Relaxed crystal structures

Zn4Be3Ge3O12S (P-43n), relaxed in r2SCAN:
{"group": "P-43n", "cell": {"a": 8.261}, "sites": [["Zn", "8e", 0.1629, 0.1629, 0.1629], ["Be", "6d", 0.25, 0, 0.5], ["Ge", "6c", 0.25, 0.5, 0], ["O", "24i", 0.1423, 0.1304, 0.3981], ["S", "2a", 0, 0, 0]]}

Zn3Be4O7 (P21), relaxed in r2SCAN:
{"group": "P2_1", "cell": {"a": 5.012, "b": 4.694, "c": 10.602, "beta": 103.73}, "sites": [["Zn", "2a", 0.9765, 0, 0.7804], ["Zn", "2a", 0.5539, -0.0006, 0.9316], ["Zn", "2a", 0.2752, -0.0024, 0.3651], ["Be", "2a", 0.1086, 0.0061, 0.0742], ["Be", "2a", 0.685, 0.0076, 0.2224], ["Be", "2a", 0.8369, 0.001, 0.4936], ["Be", "2a", 0.385, 0.0017, 0.6357], ["O", "2a", 0.0058, 0.4188, 0.797], ["O", "2a", 0.562, 0.4154, 0.9062], ["O", "2a", 0.0764, 0.3506, 0.0548], ["O", "2a", 0.6653, 0.3556, 0.233], ["O", "2a", 0.3018, 0.4221, 0.3823], ["O", "2a", 0.8522, 0.3604, 0.4839], ["O", "2a", 0.3576, 0.3591, 0.6413]]}

Zn3Be4O7 (Cmc21), relaxed in r2SCAN:
{"group": "Cmc2_1", "cell": {"a": 20.254, "b": 5.107, "c": 4.71}, "sites": [["Zn", "4a", 0, 0.3255, 0], ["Zn", "8b", 0.1484, 0.3239, -0.0098], ["Be", "8b", 0.0723, 0.8474, 0.0027], ["Be", "8b", 0.2169, 0.8362, -0.0156], ["O", "4a", 0, 0.3006, 0.4155], ["O", "8b", 0.0735, 0.8708, 0.3467], ["O", "8b", 0.1434, 0.2978, 0.4105], ["O", "8b", 0.2264, 0.8631, 0.3414]]}

Zn3Be4O7 (P63), relaxed in r2SCAN:
{"group": "P6_3", "cell": {"a": 7.73, "c": 4.715}, "sites": [["Zn", "6c", 0.4631, 0.3813, 0], ["Be", "6c", 0.0533, 0.2224, -0.0034], ["Be", "2b", "1/3", "2/3", 0.012], ["O", "2b", "1/3", "2/3", 0.3506], ["O", "6c", 0.0508, 0.2136, 0.3565], ["O", "6c", 0.4603, 0.3378, 0.412]]}
